Relaxed structures from a DFT study of a recoiling N atom in Si2N2O; sinoite structure, axes c < b < a, bonded to 3 Si, 200-atom cell at 0 K, 51° from pointing at a bonded neighbour, on a line that passes 1.3 Å from the Si atom 1.1 Å ahead

They can include metastable forms, forms that only their symmetry keeps from distorting, and reference structures, such as a clean host or a free molecule. Many lattices were held, and may come from another functional. Learned potentials proposed many of the starting structures, and made any amorphous part.

The perfect crystal (Si2N2O), relaxed in r2SCAN with the lattice free:
{"group": "Cmc2_1", "cell": {"a": 8.882, "b": 5.493, "c": 4.853}, "sites": [["N", "8b", 0.2175, 0.1243, 0.6547], ["O", "4a", 0, 0.2134, 0.0523], ["Si", "8b", 0.1766, 0.1512, 0.9997]]}

A supercell (80 N, 40 O and 80 Si atoms), relaxed in r2SCAN:
200
Lattice="8.8825 -5.4931 9.7056 -13.3237 2.7465 4.8528 0 -10.9861 -9.7056" pbc="T T T"
O 0 -9.81 -7.531
Si -1.569 -10.157 -7.278
N -1.933 -10.303 -5.603
N 1.932 -10.303 -5.602
N -2.509 -7.556 -5.603
O -0.001 -12.161 -5.111
O -4.442 -9.415 -5.11
O -0.001 -6.669 -5.111
Si -1.57 -11.816 -4.852
Si 1.569 -11.816 -4.851
Si -6.011 -9.069 -4.851
Si -2.872 -9.069 -4.852
Si -1.569 -6.323 -4.852
N -1.933 -11.669 -3.177
N 1.932 -11.669 -3.176
N -11.391 -8.923 -3.176
N -6.374 -8.923 -3.176
N -2.508 -8.923 -3.177
N 2.508 -8.923 -3.177
N -10.815 -6.176 -3.177
N -6.95 -6.176 -3.177
N -1.933 -6.176 -3.176
O 4.442 -12.556 -2.679
O -8.882 -9.81 -2.679
O 0.001 -9.81 -2.679
O -4.441 -7.064 -2.679
O 0 -4.317 -2.679
Si 2.872 -12.903 -2.425
Si -7.313 -10.157 -2.425
Si -1.568 -10.157 -2.425
Si 1.57 -10.156 -2.425
Si -11.754 -7.41 -2.425
Si -6.01 -7.41 -2.425
Si -2.872 -7.41 -2.425
Si -7.313 -4.663 -2.425
Si -1.569 -4.664 -2.425
N 2.509 -13.05 -0.75
N -1.933 -10.303 -0.75
N -6.374 -7.556 -0.75
N 2.509 -7.556 -0.75
N -10.815 -4.81 -0.75
N -1.933 -4.81 -0.75
N 6.374 -13.049 -0.75
N -6.95 -10.303 -0.75
N 1.933 -10.303 -0.75
N -2.509 -7.557 -0.75
N -6.95 -4.81 -0.75
N 1.932 -4.81 -0.75
N -2.509 -2.063 -0.75
O 4.441 -14.908 -0.258
O 0 -12.161 -0.257
O -4.442 -9.415 -0.258
O 4.441 -9.415 -0.258
O -8.883 -6.668 -0.257
O -0.001 -6.668 -0.258
O -4.442 -3.922 -0.257
O -0.001 -1.175 -0.258
Si 2.872 -14.563 0.001
Si 6.01 -14.563 0.002
Si -1.57 -11.816 0.001
Si 1.569 -11.816 0.001
Si -6.011 -9.069 0.001
Si -2.873 -9.069 0.001
Si 2.872 -9.069 0.001
Si -10.452 -6.323 0.001
Si -7.313 -6.322 0.001
Si -1.57 -6.323 0.001
Si 1.569 -6.323 0.002
Si -11.755 -3.576 0.001
Si -6.011 -3.576 0.001
Si -2.872 -3.576 0.001
Si -1.569 -0.83 0.001
N 2.509 -14.416 1.676
N 6.374 -14.416 1.677
N -6.95 -11.67 1.676
N -1.932 -11.669 1.676
N 1.933 -11.669 1.676
N 6.949 -11.669 1.676
N -6.374 -8.923 1.676
N -2.509 -8.923 1.676
N 2.509 -8.923 1.676
N -6.95 -6.176 1.677
N -1.933 -6.176 1.676
N 1.932 -6.176 1.677
N -11.391 -3.43 1.676
N -6.374 -3.43 1.676
N -2.508 -3.43 1.676
N 2.508 -3.43 1.676
N -10.815 -0.683 1.676
N -6.95 -0.683 1.676
N -1.933 -0.683 1.676
O -4.441 -12.557 2.174
O 4.442 -12.557 2.174
O 0 -9.811 2.174
O -4.441 -7.064 2.174
O 4.442 -7.063 2.174
O -8.882 -4.317 2.174
O 0.001 -4.317 2.174
O -4.441 -1.571 2.174
Si -2.871 -12.903 2.428
Si 2.873 -12.904 2.428
Si 6.011 -12.903 2.428
Si -7.313 -10.156 2.428
Si -1.569 -10.156 2.428
Si 1.569 -10.157 2.428
Si -6.01 -7.41 2.428
Si -2.872 -7.41 2.428
Si 2.872 -7.41 2.428
Si -10.451 -4.664 2.428
Si -7.313 -4.663 2.428
Si -1.568 -4.664 2.428
Si 1.57 -4.663 2.428
Si -11.754 -1.917 2.428
Si -6.01 -1.917 2.428
Si -2.872 -1.917 2.428
Si -7.313 0.83 2.428
N -2.509 -13.05 4.103
N 2.508 -13.05 4.103
N -1.933 -10.303 4.103
N 1.932 -10.303 4.103
N 6.95 -10.303 4.103
N -6.374 -7.556 4.103
N -2.509 -7.556 4.103
N 2.509 -7.557 4.103
N 6.374 -7.556 4.103
N -6.95 -4.81 4.103
N -1.933 -4.81 4.103
N 1.933 -4.81 4.103
N -6.374 -2.063 4.103
N -2.509 -2.064 4.103
N 2.509 -2.063 4.103
N -10.815 0.683 4.103
N -6.95 0.683 4.103
O -0.001 -12.161 4.595
O -4.442 -9.414 4.595
O 4.441 -9.415 4.595
O 0 -6.668 4.595
O -4.442 -3.922 4.595
O 4.441 -3.922 4.595
O -8.883 -1.175 4.595
Si -1.57 -11.816 4.854
Si 1.569 -11.816 4.853
Si -6.011 -9.069 4.854
Si -2.872 -9.069 4.854
Si 2.872 -9.07 4.854
Si 6.01 -9.07 4.854
Si -7.314 -6.323 4.854
Si -1.57 -6.323 4.854
Si 1.569 -6.323 4.854
Si -6.011 -3.576 4.854
Si -2.873 -3.576 4.853
Si 2.872 -3.576 4.854
Si -10.452 -0.829 4.854
Si -7.313 -0.829 4.854
Si -11.755 1.917 4.854
N -2.509 -8.923 6.529
N 2.509 -8.923 6.529
N 6.374 -8.923 6.53
N -6.95 -6.176 6.529
N -1.932 -6.176 6.529
N 1.933 -6.176 6.529
N 6.949 -6.176 6.529
N -6.374 -3.429 6.529
N -2.509 -3.43 6.529
N 2.509 -3.43 6.529
N -6.95 -0.683 6.529
O 0.001 -9.811 7.027
O -4.441 -7.064 7.027
O 4.442 -7.064 7.026
O 0 -4.318 7.026
O -4.441 -1.571 7.027
Si -1.569 -10.157 7.281
Si -6.01 -7.41 7.28
Si -2.871 -7.41 7.281
Si 2.873 -7.41 7.281
Si 6.011 -7.41 7.281
Si -7.313 -4.663 7.281
Si -1.569 -4.663 7.281
Si 1.569 -4.664 7.281
Si -6.01 -1.917 7.281
Si -2.872 -1.917 7.281
Si -10.451 0.829 7.28
N -2.509 -7.557 8.956
N 2.509 -7.556 8.955
N -1.933 -4.81 8.956
N 1.932 -4.81 8.956
N 6.95 -4.81 8.955
N -6.374 -2.063 8.955
N -2.509 -2.063 8.956
O -0.001 -6.668 9.448
O -4.442 -3.921 9.448
Si -1.57 -6.323 9.707
Si 1.569 -6.323 9.706
Si -6.011 -3.576 9.707
Si -2.872 -3.576 9.707
Si -7.314 -0.83 9.707
N -2.509 -3.43 11.382
O 0.001 -4.317 11.879
Si -1.569 -4.664 12.133
Si -6.01 -1.917 12.133

A supercell after a recoil (80 N, 40 O and 80 Si atoms), relaxed in r2SCAN:
200
Lattice="8.8825 -5.4931 9.7056 -13.3237 2.7465 4.8528 0 -10.9861 -9.7056" pbc="T T T"
O 0.085 -9.835 -7.653
Si -1.488 -10.124 -7.337
O -4.685 -9.492 -6.333
N -1.765 -10.251 -5.651
N 1.968 -10.286 -5.649
N -2.512 -7.541 -5.639
O 0.012 -6.659 -5.166
O 0.055 -12.197 -5.149
Si -5.882 -9.092 -5.005
Si -1.504 -11.782 -4.902
Si 1.612 -11.801 -4.897
Si -2.763 -9.077 -4.856
Si -1.56 -6.305 -4.901
N -4.324 -9.709 -4.843
N -6.384 -8.893 -3.269
N 1.991 -11.653 -3.228
N -1.876 -11.63 -3.221
N -11.284 -8.902 -3.227
N -2.36 -8.864 -3.193
N 2.573 -8.91 -3.221
N -10.741 -6.153 -3.218
N -6.909 -6.15 -3.216
N -1.91 -6.131 -3.222
O -8.833 -10.019 -2.78
O 4.482 -12.558 -2.746
O 0.082 -9.802 -2.71
O -4.396 -7.083 -2.727
O 0.024 -4.274 -2.696
Si 2.913 -12.892 -2.47
Si -7.261 -10.082 -2.488
Si -1.485 -10.125 -2.45
Si 1.643 -10.149 -2.462
Si -11.681 -7.393 -2.479
Si -5.971 -7.404 -2.494
Si -2.82 -7.384 -2.463
Si -7.268 -4.636 -2.465
Si -1.549 -4.625 -2.466
N 2.55 -13.032 -0.802
N 6.406 -13.028 -0.807
N -6.908 -10.292 -0.831
N -1.867 -10.273 -0.78
N 1.985 -10.297 -0.786
N -6.333 -7.543 -0.808
N -2.489 -7.524 -0.779
N 2.531 -7.546 -0.793
N -10.785 -4.789 -0.793
N -6.909 -4.787 -0.787
N -1.915 -4.779 -0.791
N 1.985 -4.808 -0.8
N -2.455 -2.032 -0.803
O 0.042 -12.16 -0.304
O -4.396 -9.42 -0.317
O 4.477 -9.387 -0.311
O -8.844 -6.652 -0.329
O 0.018 -6.63 -0.306
O -4.413 -3.868 -0.307
O 0.055 -1.134 -0.281
O 4.469 -14.877 -0.243
Si -5.954 -9.045 -0.056
Si -7.275 -6.305 -0.054
Si 2.888 -14.54 -0.03
Si 6.048 -14.539 -0.037
Si -1.52 -11.793 -0.038
Si 1.613 -11.809 -0.028
Si 2.909 -9.056 -0.037
Si -2.828 -9.047 -0.043
Si -10.411 -6.303 -0.048
Si -1.551 -6.289 -0.037
Si 1.591 -6.314 -0.043
Si -11.743 -3.564 -0.047
Si -5.983 -3.543 -0.035
Si -2.843 -3.536 -0.042
Si -1.522 -0.798 -0.043
N 2.435 -14.367 1.606
N 6.491 -14.371 1.605
N -1.886 -11.65 1.637
N 1.974 -11.652 1.644
N -6.905 -11.64 1.61
N 6.969 -11.644 1.637
N -6.342 -8.901 1.613
N -2.479 -8.905 1.636
N 2.553 -8.904 1.639
N -6.927 -6.153 1.627
N 1.935 -6.167 1.636
N -1.917 -6.15 1.638
N -11.384 -3.42 1.632
N -6.343 -3.395 1.645
N -2.491 -3.394 1.635
N 2.462 -3.423 1.637
N -10.804 -0.672 1.627
N -6.933 -0.655 1.64
N -1.892 -0.652 1.629
O 4.477 -12.53 2.024
O -4.4 -12.518 2.144
O 0.041 -9.778 2.135
O -4.416 -7.045 2.123
O 4.457 -7.011 2.14
O -8.858 -4.273 2.139
O -0.002 -4.303 2.148
O -4.41 -1.55 2.126
Si -2.832 -12.879 2.39
Si 2.931 -12.907 2.391
Si 6.02 -12.906 2.384
Si -7.274 -10.134 2.377
Si -1.526 -10.133 2.387
Si 1.61 -10.144 2.389
Si -5.984 -7.388 2.379
Si -2.848 -7.391 2.385
Si 2.889 -7.388 2.389
Si 1.557 -4.662 2.396
Si -10.425 -4.643 2.384
Si -7.29 -4.635 2.376
Si -1.571 -4.636 2.391
Si -11.735 -1.904 2.384
Si -5.976 -1.869 2.383
Si -2.841 -1.872 2.386
Si -7.31 0.855 2.402
N 6.398 -7.524 4.046
N -2.448 -13.036 4.059
N 2.588 -13.009 4.071
N -1.893 -10.283 4.062
N 1.961 -10.275 4.068
N 6.975 -10.275 4.057
N -6.342 -7.536 4.055
N -2.491 -7.534 4.062
N 2.528 -7.532 4.064
N -6.923 -4.782 4.052
N -1.928 -4.779 4.068
N 1.946 -4.793 4.065
N -6.344 -2.016 4.073
N -2.477 -2.018 4.062
N 2.567 -2.044 4.06
N -10.764 0.677 4.064
N -7.051 0.714 4.117
O 0.054 -12.149 4.539
O 4.47 -9.38 4.534
O 0.01 -6.639 4.549
O 4.462 -3.91 4.547
O -4.414 -9.4 4.551
O -4.422 -3.877 4.556
Si -1.509 -11.795 4.807
Si 1.625 -11.802 4.809
Si -5.983 -9.053 4.818
Si -2.845 -9.053 4.811
Si 2.901 -9.045 4.812
Si 6.036 -9.042 4.805
Si -7.28 -6.299 4.803
Si -1.558 -6.294 4.814
Si 1.58 -6.307 4.818
Si 2.891 -3.566 4.813
Si -5.99 -3.546 4.792
Si -2.851 -3.529 4.812
O -8.841 -1.239 4.781
Si -10.432 -0.834 4.84
Si -7.282 -0.799 4.848
Si -11.691 1.933 4.812
N -2.477 -8.9 6.486
N 2.56 -8.896 6.492
N 6.396 -8.88 6.48
N 1.943 -6.158 6.49
N -6.914 -6.131 6.477
N -1.917 -6.143 6.489
N 6.978 -6.134 6.458
N -6.38 -3.362 6.465
N -2.509 -3.384 6.493
N 2.533 -3.416 6.483
O 0.046 -9.76 7.001
O -4.419 -7.036 6.982
O 4.468 -7.006 7.005
O 0.014 -4.282 6.991
O -4.432 -1.465 6.963
Si -1.522 -10.126 7.239
Si -5.989 -7.389 7.233
Si -2.851 -7.387 7.236
Si 2.9 -7.378 7.247
Si 6.04 -7.366 7.233
Si -7.304 -4.629 7.232
Si -1.558 -4.626 7.239
Si 1.584 -4.641 7.24
Si -5.982 -1.857 7.196
Si -2.845 -1.853 7.23
Si -10.437 0.803 7.236
N -2.493 -7.538 8.912
N 2.523 -7.529 8.918
N -1.926 -4.781 8.912
N 1.964 -4.79 8.906
N 6.976 -4.789 8.896
N -6.379 -2.02 8.86
N -2.492 -2.019 8.909
O 0.015 -6.626 9.406
O -4.427 -3.853 9.367
Si -5.995 -3.539 9.636
Si -1.557 -6.299 9.659
Si 1.586 -6.291 9.668
Si -2.854 -3.538 9.657
Si -7.301 -0.804 9.655
N -2.501 -3.413 11.338
O 0.002 -4.328 11.811
Si -1.558 -4.656 12.083
Si -5.971 -1.885 12.083
